Relaxed structures: I41/amd CaCrO4(101) on P63/mmc WSe2(0001)

2 cells of CaCrO4(101) on 7 of WSe2(0001), with [1-1-1] along [1-100]; the film is strained by +0.5% and −4.8% in the plane and +2.4% along its normal. The learned potential PET-MAD placed the film on the substrate, for up to three pairs of terminations. DFT then relaxed up to 6 Å on each side of the interface, with the rest of the substrate held and the rest of the film rigid, and the same atoms of each slab alone.

The strained slab of I41/amd CaCrO4(101) alone (16 Ca, 16 Cr and 64 O atoms), relaxed in r2SCAN+rVV10:
96
Lattice="0 5.7146 0 -11.5476 -2.8573 0 0 0 30.72" pbc="T T F"
O -10.595 -1.921 6.601
Ca -8.953 -0.337 6.625
O -6.965 0.779 6.633
O -4.819 2.362 6.601
Ca -3.179 3.95 6.626
O -1.191 5.065 6.632
O -1.787 2.174 7.228
O -7.56 3.603 7.228
O -4.571 -0.194 7.327
O -10.344 1.237 7.323
Cr -5.555 1.13 7.377
Cr -11.329 2.559 7.376
Cr -7.79 -1.886 8.813
Cr -2.016 2.399 8.813
O -8.837 -0.613 8.877
O -3.062 3.673 8.878
O -5.743 1.41 8.991
O -11.517 2.837 8.991
O -2.656 1.08 9.537
O -8.43 2.509 9.537
O -6.401 -1.547 9.61
O -0.626 2.737 9.609
Ca -4.366 -0.457 9.921
Ca -10.14 0.971 9.921
Ca -0.809 0.822 11.126
Ca -6.582 2.251 11.127
O -8.304 0.638 11.533
O -2.53 4.924 11.533
O -10.306 -0.886 11.558
O -4.533 3.4 11.558
O -5.169 0.472 11.907
O -10.943 1.901 11.907
O -7.851 -1.9 12.273
O -2.077 2.386 12.273
Cr -8.896 -0.636 12.358
Cr -3.123 3.65 12.358
Cr -5.358 0.742 13.536
Cr -11.131 2.17 13.536
O -0.627 0.578 13.622
O -6.401 2.007 13.622
O -9.088 -0.368 13.987
O -3.314 3.917 13.987
O -3.945 0.986 14.332
O -9.719 2.415 14.332
O -5.952 -0.529 14.363
O -0.178 3.757 14.363
Ca -1.88 2.133 14.772
Ca -7.654 3.562 14.772
Ca -4.123 -0.806 15.964
Ca -9.896 0.623 15.964
O -2.056 0.336 16.4
O -7.829 1.764 16.4
O -0.053 1.859 16.375
O -5.827 3.288 16.375
O -8.465 -1.164 16.749
O -2.692 3.122 16.749
O -5.374 0.75 17.115
O -11.148 2.178 17.115
Cr -0.646 0.585 17.2
Cr -6.419 2.014 17.2
Cr -8.654 -0.894 18.378
Cr -2.881 3.391 18.378
O -9.698 0.371 18.464
O -3.924 4.657 18.464
O -0.837 0.853 18.829
O -6.611 2.281 18.829
O -9.249 -2.165 19.205
O -7.242 -0.65 19.174
O -3.475 2.121 19.205
O -1.468 3.636 19.174
Ca -5.195 0.505 19.613
Ca -10.969 1.933 19.613
Ca -1.633 1.778 20.82
Ca -7.407 3.207 20.82
O -11.157 0.028 21.15
O -5.383 4.314 21.15
O -3.331 0.227 21.189
O -9.105 1.655 21.189
O -6.004 1.35 21.755
O -0.23 5.636 21.755
O -8.728 -0.936 21.867
Cr -9.756 0.353 21.93
O -2.954 3.35 21.867
Cr -3.982 4.639 21.93
Cr -0.435 0.19 23.37
O -1.44 1.495 23.416
Cr -6.209 1.618 23.37
O -7.214 2.923 23.416
O -4.195 -0.832 23.514
O -9.969 0.597 23.514
O -10.589 -2.292 24.126
Ca -8.583 -1.204 24.108
O -6.937 0.375 24.134
O -4.815 1.994 24.126
Ca -2.809 3.082 24.108
O -1.163 4.661 24.134

The interface (16 Ca, 16 Cr, 64 O, 56 Se and 28 W atoms), relaxed in r2SCAN+rVV10:
180
Lattice="0 5.7146 0 -11.5476 -2.8573 0 0 0 60.48" pbc="T T F"
Se -9.892 -1.912 6.906
Se -11.541 0.946 6.906
Se -8.242 0.946 6.906
Se -4.942 0.946 6.906
Se -1.643 0.946 6.906
Se -6.592 3.803 6.906
Se -3.293 3.803 6.906
W -11.544 -0.959 8.57
W -8.245 -0.959 8.57
W -4.945 -0.959 8.57
W -9.894 1.898 8.57
W -6.595 1.898 8.57
W -3.296 1.898 8.57
W -1.646 4.755 8.57
Se -9.894 -1.912 10.23
Se -11.544 0.945 10.23
Se -8.245 0.945 10.23
Se -4.945 0.945 10.23
Se -1.646 0.945 10.23
Se -6.595 3.803 10.23
Se -3.296 3.802 10.23
Se -8.248 -0.952 13.546
Se -4.949 -0.952 13.546
Se -9.898 1.905 13.546
Se -6.599 1.905 13.546
Se -3.299 1.905 13.546
Se 0 1.905 13.546
Se -1.65 4.762 13.546
W -9.898 -1.905 15.213
W -8.248 0.952 15.213
W -4.949 0.952 15.213
W -1.65 0.952 15.213
W -6.599 3.81 15.213
W -3.299 3.81 15.213
W 0 3.81 15.213
Se -8.248 -0.952 16.879
Se -4.949 -0.952 16.879
Se -9.898 1.905 16.879
Se -6.599 1.905 16.879
Se -3.299 1.905 16.879
Se 0 1.905 16.879
Se -1.65 4.762 16.879
Se -9.898 -1.905 20.088
Se -8.248 0.952 20.088
Se -4.949 0.952 20.088
Se -1.65 0.952 20.088
Se -6.599 3.81 20.088
Se -3.299 3.81 20.088
Se 0 3.81 20.088
W -8.248 -0.952 21.754
W -4.949 -0.952 21.754
W -9.898 1.905 21.754
W -6.599 1.905 21.754
W -3.299 1.905 21.754
W 0 1.905 21.754
W -1.65 4.762 21.754
Se -9.898 -1.905 23.421
Se -8.248 0.952 23.421
Se -4.949 0.952 23.421
Se -1.65 0.952 23.421
Se -6.599 3.81 23.421
Se -3.299 3.81 23.421
Se 0 3.81 23.421
Se -11.546 -0.947 26.692
Se -8.253 -0.949 26.676
Se -4.939 -0.948 26.672
Se -9.901 1.908 26.69
Se -6.601 1.901 26.673
Se -3.291 1.911 26.683
Se -1.644 4.763 26.692
W -8.248 0.954 28.347
W -4.947 0.957 28.337
W -6.594 3.811 28.327
W -9.895 -1.902 28.353
W -11.545 0.955 28.36
W -1.649 0.955 28.352
W -3.299 3.815 28.353
Se -8.226 -0.958 29.999
Se -4.96 -0.942 29.997
Se -9.891 1.91 30.023
Se -6.594 1.911 30.006
Se -3.304 1.906 30.016
Se 0 1.903 30.022
Se -1.652 4.765 30.024
O -9.617 -0.221 32.488
O -3.628 3.992 32.52
O -5.071 -0.026 33.946
Cr -9.856 0.186 33.995
Cr -4.032 4.425 33.984
O -10.819 1.504 34.054
O -10.543 -1.094 34.835
O -8.388 0.455 34.779
O -4.708 3.122 34.801
O -2.642 4.79 34.86
Ca -0.545 0.056 35.235
Ca -6.283 1.425 35.188
Ca -8.728 -1.294 36.442
Ca -2.953 2.992 36.462
O -6.593 -0.331 36.807
O -0.815 3.962 36.817
O -4.559 1.298 36.875
O -10.343 2.757 36.891
O -1.539 1.112 37.144
O -7.302 2.525 37.136
Cr -5.218 0.007 37.633
O -9.945 0.194 37.588
Cr -10.983 1.447 37.633
O -4.194 4.457 37.598
Cr -1.713 1.366 38.775
Cr -7.482 2.789 38.766
O -8.467 -1.628 38.865
O -2.696 2.663 38.881
O -5.46 0.268 39.227
O -11.234 1.696 39.227
O -2.324 0.107 39.603
O -8.098 1.535 39.603
O -0.317 1.622 39.572
O -6.091 3.051 39.572
Ca -9.8 -0.088 40.012
Ca -4.026 4.198 40.012
Ca -6.268 1.259 41.204
Ca -0.494 5.545 41.204
O -9.975 -1.886 41.64
O -7.973 -0.362 41.615
O -4.201 2.4 41.64
O -2.199 3.924 41.615
O -4.837 -0.528 41.989
O -10.611 0.901 41.989
Cr -8.565 -1.636 42.44
O -1.746 1.386 42.355
Cr -2.791 2.65 42.44
O -7.52 2.814 42.355
Cr -5.026 -0.258 43.618
Cr -10.8 1.17 43.618
O -6.07 1.007 43.704
O -0.296 5.293 43.704
O -8.757 -1.368 44.069
O -2.983 2.917 44.069
O -11.394 -0.101 44.445
O -3.614 -0.014 44.414
O -9.388 1.415 44.414
O -5.62 4.185 44.445
Ca -1.549 1.133 44.854
Ca -7.322 2.562 44.854
Ca -9.565 -0.377 46.046
Ca -3.791 3.909 46.046
O -11.269 -1.998 46.457
O -7.498 0.764 46.482
O -5.495 2.288 46.457
O -1.724 5.05 46.482
O -2.36 2.122 46.831
O -8.134 3.551 46.831
O -5.117 -0.266 47.184
O -10.89 1.163 47.184
Cr -6.105 1.025 47.286
Cr -0.331 5.311 47.286
Cr -8.372 -1.908 48.428
Cr -2.599 2.378 48.428
O -9.394 -0.644 48.474
O -3.621 3.642 48.474
O -6.287 1.282 48.911
O -0.513 5.568 48.911
O -6.988 -1.574 49.228
O -3.25 1.081 49.171
O -9.024 2.51 49.171
O -1.214 2.712 49.228
Ca -4.854 -0.606 49.629
Ca -10.627 0.823 49.629
Ca -1.497 0.921 50.853
Ca -7.271 2.35 50.853
O -10.968 -0.934 51.256
O -3.077 -0.752 51.255
O -8.851 0.676 51.255
O -5.194 3.352 51.256
O -8.527 -1.923 51.979
O -2.753 2.363 51.979
Cr -9.52 -0.635 52.071
Cr -3.746 3.651 52.071
O -9.784 -0.281 53.577
O -4.01 4.005 53.577

The strained slab of I41/amd CaCrO4(101) alone (16 Ca, 16 Cr and 64 O atoms), relaxed in r2SCAN+rVV10:
96
Lattice="0 5.7146 0 -11.5476 -2.8573 0 0 0 34.56" pbc="T T F"
O -9.528 -0.232 6.733
O -3.755 4.054 6.733
Cr -9.816 0.145 8.228
Cr -4.042 4.431 8.228
O -5.04 0.007 8.304
O -10.815 1.435 8.303
O -10.486 -1.163 9.056
O -8.371 0.44 9.057
O -4.713 3.124 9.057
O -2.597 4.726 9.056
Ca -0.519 0.018 9.436
Ca -6.293 1.446 9.437
Ca -8.721 -1.302 10.675
Ca -2.947 2.984 10.675
O -6.581 -0.341 11.072
O -4.556 1.306 11.143
O -10.329 2.735 11.143
O -0.807 3.945 11.072
O -1.522 1.089 11.395
O -7.296 2.518 11.395
O -9.943 0.172 11.841
O -4.169 4.458 11.841
Cr -5.202 0.002 11.88
Cr -10.976 1.43 11.88
Cr -1.7 1.351 13.02
Cr -7.474 2.78 13.02
O -8.457 -1.639 13.128
O -2.683 2.647 13.128
O -5.448 0.253 13.477
O -11.222 1.682 13.477
O -0.305 1.608 13.822
O -6.079 3.037 13.822
O -2.312 0.092 13.853
O -8.086 1.521 13.853
Ca -9.788 -0.103 14.261
Ca -4.014 4.183 14.261
Ca -6.256 1.245 15.454
Ca -0.483 5.531 15.454
O -9.963 -1.9 15.889
O -7.961 -0.377 15.864
O -4.189 2.386 15.889
O -2.187 3.909 15.864
O -4.825 -0.542 16.238
O -10.599 0.886 16.238
O -1.734 1.372 16.604
O -7.508 2.8 16.604
Cr -8.553 -1.65 16.69
Cr -2.779 2.635 16.69
Cr -5.014 -0.273 17.867
Cr -10.788 1.156 17.867
O -6.058 0.993 17.953
O -0.284 5.279 17.953
O -8.745 -1.383 18.319
O -2.971 2.903 18.319
O -11.382 -0.115 18.695
O -3.602 -0.028 18.664
O -9.376 1.401 18.664
O -5.609 4.171 18.695
Ca -1.537 1.119 19.103
Ca -7.311 2.547 19.103
Ca -9.553 -0.391 20.296
Ca -3.779 3.895 20.296
O -11.257 -2.013 20.706
O -7.486 0.75 20.731
O -5.484 2.273 20.706
O -1.712 5.036 20.731
O -2.348 2.107 21.08
O -8.122 3.536 21.08
O -5.105 -0.28 21.433
O -10.878 1.149 21.433
Cr -6.093 1.011 21.535
Cr -0.319 5.297 21.535
Cr -8.36 -1.923 22.677
O -9.383 -0.658 22.723
Cr -2.587 2.363 22.677
O -3.609 3.628 22.723
O -6.275 1.268 23.16
O -0.501 5.554 23.16
O -3.238 1.067 23.42
O -9.012 2.496 23.42
O -6.976 -1.588 23.478
O -1.202 2.698 23.478
Ca -4.842 -0.62 23.878
Ca -10.615 0.808 23.878
Ca -1.485 0.907 25.102
Ca -7.259 2.335 25.102
O -10.956 -0.948 25.505
O -8.839 0.662 25.504
O -5.183 3.338 25.505
O -3.066 4.948 25.504
O -8.515 -1.937 26.228
O -2.741 2.349 26.228
Cr -9.508 -0.649 26.32
Cr -3.734 3.637 26.32
O -9.772 -0.295 27.826
O -3.998 3.991 27.826
